Relaxed surfaces of SrTm2O4 (Cmcm)

Miller indices refer to the conventional cell with roughly a = 3.4 Å, b = 10.8 Å, c = 11.1 Å. A slab's termination, or an adsorbate's site, needn't be the most stable one. Unless it was free, the lattice is the bulk crystal's, which may come from another functional.

A (130) slab (40 O, 10 Sr and 20 Tm atoms), relaxed in r2SCAN:
70
Lattice="7.3825 0 0 0 10.9805 0 0 0 26.9089" pbc="T T F"
O 0.345 2.745 7.658
Sr 5.275 2.745 7.775
O 3.232 1.152 8.156
O 3.232 4.339 8.156
Tm 1.059 0.857 8.378
Tm 1.059 4.634 8.378
O 6.228 0.072 8.69
O 6.228 5.418 8.69
Tm 4.074 6.185 8.872
Tm 4.074 10.286 8.872
O 1.875 6.616 9.092
O 4.837 8.235 9.109
O 1.875 9.854 9.092
Sr 7.312 8.235 9.172
Sr 3.126 2.745 10.19
O 5.543 2.745 10.17
O 1.026 1.211 10.495
O 1.026 4.279 10.495
Tm 6.246 0.802 10.768
Tm 6.246 4.688 10.768
O 4.063 5.555 10.986
O 4.063 10.916 10.986
Tm 1.839 6.295 11.248
Tm 1.839 10.176 11.248
O 7.082 6.68 11.52
O 7.082 9.791 11.52
Sr 5.008 8.235 11.719
O 2.57 8.235 11.818
O 3.338 2.745 12.611
Sr 0.895 2.745 12.667
O 6.185 1.184 12.982
O 6.185 4.306 12.982
Tm 4.029 0.793 13.219
Tm 4.029 4.698 13.219
O 1.832 0 13.454
O 1.832 5.49 13.454
Tm 7.017 6.283 13.69
Tm 7.017 10.188 13.69
O 4.861 6.675 13.927
O 4.861 9.796 13.927
Sr 2.769 8.235 14.242
O 0.326 8.235 14.298
O 1.094 2.745 15.091
Sr 6.038 2.745 15.19
O 3.965 1.19 15.389
O 3.965 4.3 15.389
Tm 1.825 0.804 15.661
Tm 1.825 4.686 15.661
O 6.983 0.064 15.923
O 6.983 5.426 15.923
Tm 4.8 6.292 16.141
Tm 4.8 10.179 16.141
O 2.638 6.702 16.413
O 2.638 9.769 16.413
Sr 0.538 8.235 16.719
O 5.503 8.235 16.739
Sr 3.734 2.745 17.737
O 1.789 1.126 17.817
O 6.21 2.745 17.8
O 1.789 4.364 17.817
Tm 6.972 0.694 18.037
Tm 6.972 4.796 18.037
O 4.818 5.562 18.219
O 4.818 10.909 18.219
Tm 2.605 6.347 18.531
Tm 2.605 10.124 18.531
O 0.432 6.642 18.753
O 0.432 9.829 18.753
Sr 5.771 8.235 19.133
O 3.319 8.235 19.251

A (001) slab (8 O, 2 Sr and 4 Tm atoms), relaxed in r2SCAN with the first 6 atoms held:
14
Lattice="3.3056 0 0 1.6528 5.4695 0 0 0 24.8136" pbc="T T F"
O 3.306 2.586 10.056
Sr 1.653 1.237 11.623
O 1.653 4.921 11.623
O 3.306 2.586 13.19
Tm 1.653 4.011 13.577
O 1.653 0 14.368
O 1.653 2.765 7.774
Tm 3.306 1.569 8.227
O 1.653 0.042 8.974
Tm 1.653 4.071 9.622
Tm 3.306 1.456 15.189
O 1.653 2.903 15.589
O 3.306 0.443 17.012
Sr 3.306 4.348 16.96

A (131) slab (40 O, 10 Sr and 20 Tm atoms), relaxed in r2SCAN with the first 27 atoms held:
70
Lattice="7.3825 0 0 2.2202 11.2503 0 0 0 27.1571" pbc="T T F"
O 6.994 3.493 11.529
Tm 4.804 4.212 11.941
O 2.638 4.531 12.286
Sr 3.858 0.461 12.511
O 6.29 0.467 12.486
O 3.968 10.113 12.481
O 6.994 8.851 12.725
Tm 9.185 9.677 12.658
Tm 4.804 8.026 12.791
Sr 7.911 5.991 12.938
O 5.478 5.986 12.963
O 2.638 7.59 12.968
O 1.748 1.921 13.163
Tm 6.965 2.24 13.508
O 4.774 2.96 13.92
Tm 2.583 3.679 14.331
O 7.8 3.998 14.677
O 9.13 9.58 14.871
Sr 3.858 11.178 14.902
O 6.29 11.184 14.877
Tm 6.965 9.144 15.048
O 4.774 8.318 15.115
Tm 2.583 7.492 15.182
Sr 5.69 5.458 15.328
O 3.258 5.452 15.353
O 7.8 7.057 15.359
O 6.91 1.388 15.553
O 3.292 1.583 7.648
Sr 0.835 1.555 7.754
O 8.411 11.188 7.795
O 2.69 7.266 8.049
Tm 6.256 10.853 7.963
Sr 4.945 7.463 8.108
Tm 1.852 9.183 8.106
O 4.087 9.937 8.081
O 7.058 8.726 8.217
O 6.18 3.007 8.478
Tm 4.009 3.267 8.751
O 1.793 3.926 9.287
Tm 7.065 4.593 9.627
O 4.865 5.075 9.835
O 1.126 1.004 10.081
Sr 6.098 1.004 10.13
O 6.202 10.701 10.105
Sr 2.714 6.438 10.323
O 9.205 9.386 10.318
Tm 4.03 10.229 10.272
Tm 7.029 8.552 10.416
O 7.669 6.502 10.497
O 4.878 8.136 10.563
O 3.997 2.452 10.743
Tm 1.834 2.748 11.122
Tm 4.778 1.69 15.848
O 2.557 2.367 16.315
Tm 7.788 3.207 16.743
O 5.599 3.468 17.089
O 6.928 9.036 17.204
Tm 4.754 8.556 17.339
O 2.583 7.827 17.379
Sr 8.994 10.572 17.392
Tm 7.742 6.971 17.501
O 4.076 10.624 17.5
O 1.031 4.982 17.727
O 5.583 6.6 17.681
O 4.762 0.842 17.875
Sr 3.446 5.02 17.86
Tm 2.51 1.328 18.254
O 7.733 1.822 18.479
Tm 5.585 2.42 18.893
O 3.603 2.904 19.31

A (110) slab (32 O, 8 Sr and 16 Tm atoms), relaxed in r2SCAN:
56
Lattice="5.7138 0 0 0 10.9805 0 0 0 27.7401" pbc="T T F"
O 0.604 2.745 7.471
Tm 1.085 0.785 8.185
Tm 1.085 4.705 8.185
O 2.128 6.511 8.289
O 2.128 9.96 8.289
Sr 4.083 2.745 8.903
Sr 0.703 8.235 9.158
O 5.092 0.299 9.27
O 5.092 5.191 9.27
O 2.184 1.252 9.921
O 2.184 4.239 9.921
Tm 3.288 6.258 10.051
Tm 3.288 10.212 10.051
O 4.213 8.235 10.249
O 5.217 2.745 10.942
Tm 0.355 0.79 11.262
Tm 0.355 4.7 11.262
O 1.502 6.649 11.386
O 1.502 9.822 11.386
Sr 3.031 2.745 12.041
O 4.257 0.012 12.305
O 4.257 5.479 12.305
Sr 5.439 8.235 12.454
O 1.324 1.189 13.182
O 1.324 4.301 13.182
Tm 2.424 6.285 13.351
Tm 2.424 10.186 13.351
O 3.301 8.235 13.626
O 4.301 2.745 14.114
Tm 5.178 0.795 14.389
Tm 5.178 4.695 14.389
O 0.565 6.68 14.558
O 0.565 9.791 14.558
Sr 2.164 2.745 15.286
O 3.346 5.502 15.435
O 3.346 10.969 15.435
Sr 4.571 8.235 15.699
O 0.387 1.159 16.354
O 0.387 4.331 16.354
Tm 1.534 6.28 16.478
Tm 1.534 10.191 16.478
O 2.385 8.235 16.799
O 3.39 2.745 17.491
Tm 4.315 0.768 17.689
Tm 4.315 4.722 17.689
O 5.419 6.742 17.819
O 5.419 9.729 17.819
O 2.51 5.789 18.47
O 2.51 10.681 18.47
Sr 1.186 2.745 18.582
Sr 3.519 8.235 18.837
O 5.475 1.021 19.451
O 5.475 4.469 19.451
Tm 0.804 6.276 19.555
Tm 0.804 10.195 19.555
O 1.285 8.235 20.269
